Relaxed surfaces of ScTi2GeN2 (P63/mmc)

Miller indices refer to the conventional cell with roughly a = 3.1 Å, c = 17.9 Å. A slab's termination, or an adsorbate's site, needn't be the most stable one. Unless it was free, the lattice is the bulk crystal's, which may come from another functional.

A (10-10) slab (8 Ge, 16 N, 8 Sc and 16 Ti atoms), relaxed in RPBE:
48
Lattice="3.1023 0 0 0 18.2714 0 0 0 28.3334" pbc="T T F"
Ge 0 4.568 7.586
Ti 1.551 2.549 8.595
Ti 1.551 6.587 8.595
N 0 1.353 9.194
N 0 7.783 9.194
Sc 1.551 0.043 10.148
Sc 1.551 9.092 10.148
Ge 1.551 4.568 10.254
N 0 10.504 11.024
N 0 16.903 11.024
Ti 0 2.471 11.119
Ti 0 6.665 11.119
N 1.551 1.335 11.938
N 1.551 7.801 11.938
Ti 1.551 11.52 11.912
Ti 1.551 15.887 11.912
Ge 0 13.704 12.616
Sc 0 0.034 12.847
Sc 0 9.101 12.847
Ge 0 4.568 12.862
Ti 1.551 2.512 13.735
Ti 1.551 6.623 13.735
N 1.551 10.514 13.673
N 1.551 16.893 13.673
Ti 0 11.648 14.599
Ti 0 15.759 14.599
N 0 1.378 14.661
N 0 7.757 14.661
Sc 1.551 9.17 15.486
Ge 1.551 13.704 15.471
Sc 1.551 18.237 15.486
Ge 1.551 4.568 15.718
Ti 0 2.384 16.421
Ti 0 6.751 16.421
N 0 10.471 16.395
N 0 16.936 16.395
Ti 1.551 11.606 17.214
Ti 1.551 15.801 17.214
N 1.551 1.368 17.309
N 1.551 7.767 17.309
Ge 0 13.704 18.08
Sc 0 9.179 18.186
Sc 0 18.228 18.186
N 1.551 10.488 19.139
N 1.551 16.919 19.139
Ti 0 11.684 19.738
Ti 0 15.723 19.738
Ge 1.551 13.704 20.747

A (10-10) slab with H added as an adsorbate (16 Ge, 1 H, 32 N, 16 Sc and 32 Ti atoms), relaxed in RPBE with the first 48 atoms held:
97
Lattice="6.2046 0 0 0 18.2714 0 0 0 28.3334" pbc="T T F"
Ge 0 4.568 6.336
Ge 3.102 4.568 6.336
Ti 1.551 2.549 7.345
Ti 4.653 2.549 7.345
Ti 1.551 6.587 7.345
Ti 4.653 6.587 7.345
N 0 1.353 7.944
N 3.102 1.353 7.944
N 0 7.783 7.944
N 3.102 7.783 7.944
Sc 1.551 0.043 8.898
Sc 4.653 0.043 8.898
Sc 1.551 9.092 8.898
Sc 4.653 9.092 8.898
Ge 1.551 4.568 9.004
Ge 4.653 4.568 9.004
N 0 10.504 9.774
N 3.102 10.504 9.774
N 0 16.903 9.774
N 3.102 16.903 9.774
Ti 0 2.471 9.869
Ti 3.102 2.471 9.869
Ti 0 6.665 9.869
Ti 3.102 6.665 9.869
N 1.551 1.335 10.688
N 4.653 1.335 10.688
N 1.551 7.801 10.688
N 4.653 7.801 10.688
Ti 1.551 11.52 10.662
Ti 4.653 11.52 10.662
Ti 1.551 15.887 10.662
Ti 4.653 15.887 10.662
Ge 0 13.704 11.366
Ge 3.102 13.704 11.366
Sc 0 0.034 11.597
Sc 3.102 0.034 11.597
Ge 0 4.568 11.612
Ge 3.102 4.568 11.612
Sc 0 9.101 11.597
Sc 3.102 9.101 11.597
N 1.551 10.514 12.423
N 4.653 10.514 12.423
N 1.551 16.893 12.423
N 4.653 16.893 12.423
Ti 1.551 2.512 12.485
Ti 4.653 2.512 12.485
Ti 1.551 6.623 12.485
Ti 4.653 6.623 12.485
Ti 0 11.646 13.341
Ti 3.102 11.646 13.341
Ti 0 15.761 13.341
Ti 3.102 15.761 13.341
N 0 1.378 13.415
N 3.102 1.378 13.415
N 0 7.757 13.415
N 3.102 7.757 13.415
Sc 1.551 9.175 14.242
Sc 4.653 9.17 14.238
Ge 1.551 13.704 14.249
Ge 4.653 13.704 14.199
Sc 1.551 18.232 14.242
Sc 4.653 18.237 14.238
Ge 1.551 4.568 14.478
Ge 4.653 4.568 14.483
N 0.001 10.478 15.141
N 3.102 10.478 15.141
N 0.001 16.929 15.141
N 3.102 16.929 15.141
Ti 0 2.37 15.184
Ti 3.102 2.37 15.184
Ti 0 6.766 15.184
Ti 3.102 6.766 15.184
Ti 4.653 11.605 15.943
Ti 4.653 15.802 15.943
Ti 1.551 11.62 15.971
Ti 1.551 15.787 15.971
N 1.551 1.355 16.069
N 4.653 1.353 16.067
N 1.551 7.781 16.069
N 4.653 7.782 16.067
Ge 3.125 13.704 16.812
Ge 6.182 13.704 16.812
Sc 3.104 9.207 16.946
Sc 6.203 9.207 16.946
Sc 3.104 18.2 16.946
Sc 6.203 18.2 16.946
N 1.551 10.538 17.882
N 4.653 10.519 17.904
N 1.551 16.87 17.882
N 4.653 16.888 17.904
Ti 0.003 11.737 18.479
Ti 3.099 11.737 18.479
Ti 0.003 15.67 18.479
Ti 3.099 15.67 18.479
Ge 4.653 13.704 19.49
Ge 1.551 13.704 19.898
H 1.551 13.704 21.479

A (10-10) slab with H added as an adsorbate (16 Ge, 1 H, 32 N, 16 Sc and 32 Ti atoms), relaxed in RPBE with the first 48 atoms held:
97
Lattice="6.2046 0 0 0 18.2714 0 0 0 28.3334" pbc="T T F"
Ge 0 4.568 6.336
Ge 3.102 4.568 6.336
Ti 1.551 2.549 7.345
Ti 4.653 2.549 7.345
Ti 1.551 6.587 7.345
Ti 4.653 6.587 7.345
N 0 1.353 7.944
N 3.102 1.353 7.944
N 0 7.783 7.944
N 3.102 7.783 7.944
Sc 1.551 0.043 8.898
Sc 4.653 0.043 8.898
Sc 1.551 9.092 8.898
Sc 4.653 9.092 8.898
Ge 1.551 4.568 9.004
Ge 4.653 4.568 9.004
N 0 10.504 9.774
N 3.102 10.504 9.774
N 0 16.903 9.774
N 3.102 16.903 9.774
Ti 0 2.471 9.869
Ti 3.102 2.471 9.869
Ti 0 6.665 9.869
Ti 3.102 6.665 9.869
N 1.551 1.335 10.688
N 4.653 1.335 10.688
N 1.551 7.801 10.688
N 4.653 7.801 10.688
Ti 1.551 11.52 10.662
Ti 4.653 11.52 10.662
Ti 1.551 15.887 10.662
Ti 4.653 15.887 10.662
Ge 0 13.704 11.366
Ge 3.102 13.704 11.366
Sc 0 0.034 11.597
Sc 3.102 0.034 11.597
Ge 0 4.568 11.612
Ge 3.102 4.568 11.612
Sc 0 9.101 11.597
Sc 3.102 9.101 11.597
N 1.551 10.514 12.423
N 4.653 10.514 12.423
N 1.551 16.893 12.423
N 4.653 16.893 12.423
Ti 1.551 2.512 12.485
Ti 4.653 2.512 12.485
Ti 1.551 6.623 12.485
Ti 4.653 6.623 12.485
Ti 3.102 15.758 13.345
N 0 1.375 13.41
N 3.102 1.375 13.411
N 0 7.76 13.41
N 3.102 7.759 13.411
Ti 0 11.648 13.354
Ti 3.102 11.65 13.352
Ti 0 15.76 13.357
Sc 1.552 9.174 14.238
Sc 4.653 9.174 14.238
Ge 1.538 13.705 14.242
Ge 4.666 13.705 14.242
Sc 1.552 18.232 14.239
Sc 4.653 18.232 14.239
Ge 1.554 4.568 14.464
Ge 4.651 4.568 14.464
N 0 10.474 15.148
N 3.102 16.925 15.149
Ti 0 2.384 15.166
Ti 3.102 2.377 15.172
Ti 0 6.749 15.166
Ti 3.102 6.754 15.171
N 3.102 10.478 15.151
N 0 16.928 15.159
Ti 1.551 11.614 15.975
Ti 4.654 11.614 15.975
Ti 1.557 15.795 15.982
Ti 4.648 15.795 15.982
N 1.552 1.371 16.057
N 4.652 1.371 16.057
N 1.552 7.768 16.057
N 4.653 7.768 16.057
Ge 3.102 13.71 16.815
Sc 0 9.163 16.922
Sc 3.102 9.181 16.944
Sc 0 18.245 16.924
Sc 3.102 18.225 16.945
Ge 0 13.737 16.976
N 1.559 10.477 17.896
N 4.645 10.477 17.896
N 1.562 16.923 17.875
N 4.642 16.923 17.875
Ti 0 11.6 18.515
Ti 3.102 11.719 18.476
Ti 3.102 15.686 18.479
Ti 0 15.942 18.714
Ge 1.409 13.703 19.511
Ge 4.796 13.703 19.511
H 0 16.771 20.272

A (10-10) slab (16 Ge, 32 N, 16 Sc and 32 Ti atoms), relaxed in RPBE with the first 48 atoms held:
96
Lattice="6.2046 0 0 0 18.2714 0 0 0 28.3334" pbc="T T F"
Ge 0 4.568 6.336
Ge 3.102 4.568 6.336
Ti 1.551 2.549 7.345
Ti 4.653 2.549 7.345
Ti 1.551 6.587 7.345
Ti 4.653 6.587 7.345
N 0 1.353 7.944
N 3.102 1.353 7.944
N 0 7.783 7.944
N 3.102 7.783 7.944
Sc 1.551 0.043 8.898
Sc 4.653 0.043 8.898
Sc 1.551 9.092 8.898
Sc 4.653 9.092 8.898
Ge 1.551 4.568 9.004
Ge 4.653 4.568 9.004
N 0 10.504 9.774
N 3.102 10.504 9.774
N 0 16.903 9.774
N 3.102 16.903 9.774
Ti 0 2.471 9.869
Ti 3.102 2.471 9.869
Ti 0 6.665 9.869
Ti 3.102 6.665 9.869
N 1.551 1.335 10.688
N 4.653 1.335 10.688
N 1.551 7.801 10.688
N 4.653 7.801 10.688
Ti 1.551 11.52 10.662
Ti 4.653 11.52 10.662
Ti 1.551 15.887 10.662
Ti 4.653 15.887 10.662
Ge 0 13.704 11.366
Ge 3.102 13.704 11.366
Sc 0 0.034 11.597
Sc 3.102 0.034 11.597
Ge 0 4.568 11.612
Ge 3.102 4.568 11.612
Sc 0 9.101 11.597
Sc 3.102 9.101 11.597
N 1.551 10.514 12.423
N 4.653 10.514 12.423
N 1.551 16.893 12.423
N 4.653 16.893 12.423
Ti 1.551 2.512 12.485
Ti 4.653 2.512 12.485
Ti 1.551 6.623 12.485
Ti 4.653 6.623 12.485
Ti 0 11.649 13.348
Ti 3.102 11.649 13.348
Ti 0 15.758 13.348
Ti 3.102 15.758 13.348
N 0 1.378 13.412
N 3.102 1.378 13.412
N 0 7.758 13.412
N 3.102 7.758 13.412
Sc 1.551 9.171 14.237
Sc 4.653 9.171 14.237
Ge 1.551 13.704 14.221
Ge 4.653 13.704 14.223
Sc 1.551 18.236 14.237
Sc 4.653 18.236 14.237
Ge 1.551 4.568 14.471
Ge 4.653 4.568 14.471
N 0 10.472 15.147
N 3.102 10.472 15.147
N 0 16.935 15.147
N 3.102 16.935 15.147
Ti 0 2.382 15.174
Ti 3.102 2.382 15.174
Ti 0 6.754 15.174
Ti 3.102 6.754 15.174
Ti 1.551 11.609 15.965
Ti 4.653 11.609 15.965
Ti 1.551 15.798 15.965
Ti 4.653 15.798 15.965
N 1.551 1.367 16.061
N 4.653 1.367 16.061
N 1.551 7.768 16.061
N 4.653 7.768 16.061
Ge 0 13.704 16.832
Ge 3.102 13.704 16.832
Sc 0 9.182 16.937
Sc 3.102 9.182 16.937
Sc 0 18.225 16.937
Sc 3.102 18.225 16.937
N 1.551 10.489 17.892
N 4.653 10.489 17.892
N 1.551 16.918 17.892
N 4.653 16.918 17.892
Ti 0 11.685 18.492
Ti 3.103 11.685 18.492
Ti 0 15.722 18.492
Ti 3.103 15.722 18.492
Ge 1.551 13.704 19.506
Ge 4.653 13.704 19.507
